Relaxed structures: Fm-3m Cu(100) on P63mc AlN(10-10)

10 cells of Cu(100) on 4 of AlN(10-10), with [011] along [0001]; the film is strained by −1.5% and −1.7% in the plane and +2.0% along its normal. The learned potential PET-MAD placed the film on the substrate, for up to three pairs of terminations. DFT then relaxed up to 6 Å on each side of the interface, with the rest of the substrate held and the rest of the film rigid, and the same atoms of each slab alone.

The interface (Al56Cu70N56), relaxed in r2SCAN+rVV10:
182
Lattice="0 4.9718 0 -12.4063 0 0 0 0 43.2" pbc="T T F"
N -9.306 3.088 6.743
N -6.205 3.088 6.743
N -3.103 3.088 6.743
N -0.002 3.088 6.743
Al -9.308 4.838 6.939
Al -6.206 4.838 6.939
Al -3.104 4.838 6.939
Al -0.003 4.838 6.939
Al -10.856 2.504 7.51
Al -7.755 2.504 7.51
Al -4.653 2.504 7.51
Al -1.552 2.504 7.51
N -10.858 0.605 7.573
N -7.757 0.605 7.573
N -4.655 0.605 7.573
N -1.553 0.605 7.573
N -10.857 3.065 9.383
N -7.755 3.065 9.383
N -4.654 3.065 9.383
N -1.552 3.065 9.383
Al -10.857 4.949 9.419
Al -7.755 4.949 9.419
Al -4.654 4.949 9.419
Al -1.552 4.949 9.419
N -9.306 0.586 10.269
N -6.205 0.586 10.269
N -3.103 0.586 10.269
N -0.002 0.586 10.269
Al -9.306 2.49 10.265
Al -6.204 2.49 10.265
Al -3.103 2.49 10.265
Al -0.001 2.49 10.265
N -9.305 3.066 12.063
N -6.203 3.066 12.063
N -3.102 3.066 12.063
N 0 3.066 12.063
Al -9.305 4.963 12.063
Al -6.203 4.963 12.063
Al -3.102 4.963 12.063
Al 0 4.963 12.063
N -10.856 0.58 12.959
N -7.754 0.58 12.959
N -4.652 0.58 12.959
N -1.551 0.58 12.959
Al -10.856 2.478 12.959
Al -7.754 2.478 12.959
Al -4.652 2.478 12.959
Al -1.551 2.478 12.959
N -10.856 3.066 14.749
N -7.754 3.066 14.749
N -4.652 3.066 14.749
N -1.551 3.066 14.749
Al -10.856 4.963 14.749
Al -7.754 4.963 14.749
Al -4.652 4.963 14.749
Al -1.551 4.963 14.749
N -9.305 0.58 15.645
N -6.203 0.58 15.645
N -3.102 0.58 15.645
N 0 0.58 15.645
Al -9.305 2.478 15.645
Al -6.203 2.478 15.645
Al -3.102 2.478 15.645
Al 0 2.478 15.645
N -9.305 3.066 17.436
N -6.203 3.066 17.436
N -3.102 3.066 17.436
N 0 3.066 17.436
Al -9.305 4.963 17.436
Al -6.203 4.963 17.436
Al -3.102 4.963 17.436
Al 0 4.963 17.436
N -10.856 0.58 18.331
N -7.754 0.58 18.331
N -4.652 0.58 18.331
N -1.551 0.58 18.331
Al -10.856 2.478 18.331
Al -7.754 2.478 18.331
Al -4.652 2.478 18.331
Al -1.551 2.478 18.331
Al -10.855 0.001 20.126
Al -7.749 0.002 20.131
Al -4.652 0.001 20.132
Al -1.555 0.002 20.131
N -10.856 3.074 20.119
N -7.746 3.074 20.12
N -4.652 3.075 20.12
N -1.558 3.074 20.12
N -9.302 0.593 21.007
N -6.197 0.593 21.032
N -3.107 0.592 21.033
N -0.003 0.593 21.008
Al -9.301 2.483 21
Al -6.197 2.485 21.01
Al -3.107 2.485 21.01
Al -0.004 2.483 21
Al -9.304 0.021 22.826
Al 0 0.021 22.826
N -9.296 3.109 22.788
N -6.19 3.109 22.803
N -3.114 3.109 22.803
N -0.009 3.109 22.788
Al -6.198 0.022 22.852
Al -3.107 0.022 22.852
N -10.855 0.641 23.62
N -7.76 0.641 23.648
Al -10.856 2.485 23.616
Al -7.741 2.488 23.649
N -4.652 0.636 23.731
N -1.545 0.641 23.65
Al -4.652 2.492 23.698
Al -1.564 2.489 23.651
Cu -10.85 0.708 25.61
Cu -8.264 0.701 25.608
Cu -5.826 0.693 25.633
Cu -3.461 0.693 25.635
Cu -1.026 0.7 25.608
Cu -5.904 3.185 25.829
Cu -3.386 3.185 25.828
Cu -10.848 3.225 25.94
Cu -8.384 3.212 25.905
Cu -0.905 3.212 25.904
Cu -4.645 1.934 27.549
Cu -12.094 1.92 27.559
Cu -9.603 1.92 27.559
Cu -7.118 1.926 27.552
Cu -2.172 1.926 27.552
Cu -12.099 4.505 27.575
Cu -9.598 4.505 27.575
Cu -7.11 4.479 27.563
Cu -4.645 4.458 27.555
Cu -2.18 4.478 27.562
Cu -10.848 3.211 29.349
Cu -10.848 0.73 29.394
Cu -8.359 0.727 29.39
Cu -5.88 0.723 29.379
Cu -3.409 0.723 29.379
Cu -0.931 0.727 29.39
Cu -8.362 3.208 29.353
Cu -5.883 3.204 29.363
Cu -3.407 3.204 29.363
Cu -0.928 3.208 29.353
Cu -12.089 1.967 31.184
Cu -9.607 1.967 31.184
Cu -7.126 1.967 31.184
Cu -4.645 1.967 31.184
Cu -2.164 1.967 31.184
Cu -12.089 4.453 31.184
Cu -9.607 4.453 31.184
Cu -7.126 4.453 31.184
Cu -4.645 4.453 31.184
Cu -2.164 4.453 31.184
Cu -10.847 0.725 32.978
Cu -8.366 0.725 32.978
Cu -5.885 0.725 32.978
Cu -3.404 0.725 32.978
Cu -0.922 0.725 32.978
Cu -10.847 3.211 32.978
Cu -8.366 3.211 32.978
Cu -5.885 3.211 32.978
Cu -3.404 3.211 32.978
Cu -0.922 3.211 32.978
Cu -12.089 1.965 34.788
Cu -9.608 1.965 34.788
Cu -7.127 1.965 34.788
Cu -4.645 1.965 34.788
Cu -2.164 1.965 34.788
Cu -12.089 4.451 34.788
Cu -9.608 4.451 34.788
Cu -7.127 4.451 34.788
Cu -4.645 4.451 34.788
Cu -2.164 4.451 34.788
Cu -10.848 0.723 36.545
Cu -8.366 0.723 36.545
Cu -5.885 0.723 36.545
Cu -3.404 0.723 36.545
Cu -0.923 0.723 36.545
Cu -10.848 3.208 36.545
Cu -8.366 3.208 36.545
Cu -5.885 3.208 36.545
Cu -3.404 3.208 36.545
Cu -0.923 3.208 36.545

The strained slab of Fm-3m Cu(100) alone (Cu70), relaxed in r2SCAN+rVV10:
70
Lattice="0 4.9718 0 -12.4063 0 0 0 0 24" pbc="T T F"
Cu -10.847 0.798 6.641
Cu -8.366 0.798 6.641
Cu -5.884 0.798 6.641
Cu -3.403 0.798 6.641
Cu -0.922 0.798 6.641
Cu -10.847 3.284 6.641
Cu -8.366 3.284 6.641
Cu -5.884 3.284 6.641
Cu -3.403 3.284 6.641
Cu -0.922 3.284 6.641
Cu -12.088 2.041 8.397
Cu -9.607 2.041 8.397
Cu -7.126 2.041 8.397
Cu -4.644 2.041 8.397
Cu -2.163 2.041 8.397
Cu -12.088 4.527 8.397
Cu -9.607 4.527 8.397
Cu -7.126 4.527 8.397
Cu -4.644 4.527 8.397
Cu -2.163 4.527 8.397
Cu -10.848 0.799 10.206
Cu -8.367 0.799 10.206
Cu -5.885 0.799 10.206
Cu -3.404 0.799 10.206
Cu -0.923 0.799 10.206
Cu -10.848 3.285 10.206
Cu -8.367 3.285 10.206
Cu -5.885 3.285 10.206
Cu -3.404 3.285 10.206
Cu -0.923 3.285 10.206
Cu -12.088 2.042 11.998
Cu -9.607 2.042 11.998
Cu -7.125 2.042 11.998
Cu -4.644 2.042 11.998
Cu -2.163 2.042 11.998
Cu -12.088 4.527 11.998
Cu -9.607 4.527 11.998
Cu -7.125 4.527 11.998
Cu -4.644 4.527 11.998
Cu -2.163 4.527 11.998
Cu -10.847 0.799 13.792
Cu -8.365 0.799 13.792
Cu -5.884 0.799 13.792
Cu -3.403 0.799 13.792
Cu -0.922 0.799 13.792
Cu -10.847 3.285 13.792
Cu -8.365 3.285 13.792
Cu -5.884 3.285 13.792
Cu -3.403 3.285 13.792
Cu -0.922 3.285 13.792
Cu -12.088 2.04 15.602
Cu -9.607 2.04 15.602
Cu -7.126 2.04 15.602
Cu -4.645 2.04 15.602
Cu -2.163 2.04 15.602
Cu -12.088 4.526 15.602
Cu -9.607 4.526 15.602
Cu -7.126 4.526 15.602
Cu -4.645 4.526 15.602
Cu -2.163 4.526 15.602
Cu -10.847 0.797 17.359
Cu -8.366 0.797 17.359
Cu -5.884 0.797 17.359
Cu -3.403 0.797 17.359
Cu -0.922 0.797 17.359
Cu -10.847 3.283 17.359
Cu -8.366 3.283 17.359
Cu -5.884 3.283 17.359
Cu -3.403 3.283 17.359
Cu -0.922 3.283 17.359
